Relaxed structures: Pm-3m BaNbO3(100) on Im-3m V(110)

3 cells of BaNbO3(100) on 8 of V(110), with [011] along [001]; the film is strained by +3.1% and −2.8% in the plane and +0.1% along its normal. The learned potential PET-MAD placed the film on the substrate, for up to three pairs of terminations. DFT then relaxed up to 6 Å on each side of the interface, with the rest of the substrate held and the rest of the film rigid, and the same atoms of each slab alone.

The interface (9 Ba, 9 Nb, 27 O and 48 V atoms), relaxed in r2SCAN+rVV10:
93
Lattice="-3.4397 -4.8645 0 5.1596 -7.2968 0 0 0 35.84" pbc="T T F"
V 1.722 -8.525 6.569
V -1.717 -6.093 6.569
V 0.862 -6.093 6.569
V 3.442 -6.093 6.569
V -2.577 -3.66 6.569
V 0.002 -3.66 6.569
V 2.582 -3.66 6.569
V -0.857 -1.228 6.569
V 0.861 -9.738 8.534
V 0.001 -7.306 8.534
V 2.58 -7.306 8.534
V -0.859 -4.874 8.534
V 1.72 -4.874 8.534
V -1.719 -2.441 8.534
V 0.861 -2.441 8.534
V 0.001 -0.009 8.534
V 1.719 -8.515 10.669
V -1.721 -6.082 10.669
V 0.859 -6.082 10.669
V 3.439 -6.082 10.669
V -2.58 -3.65 10.669
V -0.001 -3.65 10.669
V 2.579 -3.65 10.669
V -0.861 -1.218 10.669
V 0.029 -7.335 12.734
V 5.107 -7.277 12.73
V -0.872 -4.875 12.719
V 0.835 -2.46 12.697
V 0.866 -9.731 12.767
V 3.406 -9.707 12.756
V 2.571 -7.291 12.766
V 1.748 -4.888 12.754
V -1.89 -6.301 14.596
V 0.039 -3.599 14.734
V 2.496 -10.903 14.775
V 0.926 -6.14 14.77
V -0.795 -8.602 14.949
V 1.713 -8.469 14.885
V 3.478 -6.061 14.888
V 4.185 -8.474 14.963
V -1.062 -5.168 16.183
V -0.042 -7.342 17.021
V -0.014 -0.058 17.016
V 1.142 -4.814 17.098
V -1.456 -2.983 17.102
V 0.924 -2.343 17.108
V 1.32 -9.51 17.155
V 2.641 -6.816 17.165
Nb -1.127 -5.275 18.828
O 0.268 -0.888 18.848
O -0.888 -7.352 18.863
Nb 3.356 -8.599 18.961
Nb 2.837 -4.579 18.958
O 1.399 -9.158 19.138
O 2.967 -6.615 19.137
O 0.824 -4.858 19.09
O -1.403 -3.297 19.087
Ba 1.685 -11.063 21.021
Ba 1.07 -6.978 21.023
Ba 0.55 -2.894 21.007
O 3.429 -8.588 21.131
O -1.214 -5.386 21.095
O 2.821 -4.511 21.131
O 1.393 -9.005 23.136
Nb 3.397 -8.598 23.113
O -0.902 -7.378 23.147
O 3.106 -6.568 23.135
Nb -1.189 -5.352 23.105
O 0.813 -4.946 23.129
Nb 2.822 -4.543 23.112
O -1.473 -3.329 23.128
O 0.245 -0.892 23.149
Ba 1.676 -11.03 25.139
Ba 1.103 -6.976 25.139
Ba 0.53 -2.922 25.139
O 3.398 -8.594 25.173
O -1.188 -5.351 25.173
O 2.825 -4.54 25.173
O 1.392 -8.998 27.222
Nb 3.399 -8.593 27.224
O -0.899 -7.377 27.221
O 3.113 -6.567 27.221
Nb -1.187 -5.35 27.224
O 0.818 -4.945 27.222
Nb 2.826 -4.54 27.224
O -1.473 -3.324 27.221
O 0.245 -0.891 27.222
Ba 1.686 -11.022 29.15
Ba 1.113 -6.968 29.15
Ba 0.539 -2.915 29.15
O 3.396 -8.598 29.235
O -1.19 -5.355 29.235
O 2.823 -4.545 29.235

The strained slab of Pm-3m BaNbO3(100) alone (9 Ba, 9 Nb and 27 O atoms), relaxed in r2SCAN+rVV10:
45
Lattice="-3.4397 -4.8645 0 5.1596 -7.2968 0 0 0 24" pbc="T T F"
O 1.4 -8.937 6.918
O -0.893 -7.316 6.922
O 3.12 -6.506 6.922
O 0.826 -4.884 6.918
O -1.467 -3.263 6.922
O 0.253 -0.83 6.918
Nb 3.407 -8.532 6.997
Nb -1.18 -5.289 6.997
Nb 2.833 -4.478 6.997
Ba 1.686 -10.965 8.873
O 3.406 -8.533 8.92
Ba 1.113 -6.911 8.873
O -1.18 -5.289 8.92
O 2.833 -4.479 8.92
Ba 0.539 -2.858 8.873
O 1.4 -8.938 10.976
Nb 3.406 -8.533 10.975
O -0.893 -7.317 10.976
O 3.12 -6.506 10.976
Nb -1.18 -5.29 10.975
O 0.826 -4.885 10.976
Nb 2.833 -4.479 10.975
O -1.467 -3.263 10.976
O 0.253 -0.831 10.976
Ba 1.685 -10.967 12.994
O 3.407 -8.532 13.028
Ba 1.112 -6.914 12.994
O -1.18 -5.289 13.028
O 2.833 -4.478 13.028
Ba 0.538 -2.86 12.994
O 1.4 -8.936 15.077
Nb 3.408 -8.531 15.079
O -0.891 -7.315 15.076
O 3.122 -6.505 15.076
Nb -1.179 -5.288 15.079
O 0.827 -4.883 15.077
Nb 2.834 -4.478 15.079
O -1.464 -3.262 15.076
O 0.254 -0.829 15.077
Ba 1.695 -10.96 17.005
Ba 1.121 -6.906 17.005
Ba 0.548 -2.853 17.005
O 3.405 -8.536 17.09
O -1.181 -5.293 17.09
O 2.832 -4.482 17.09
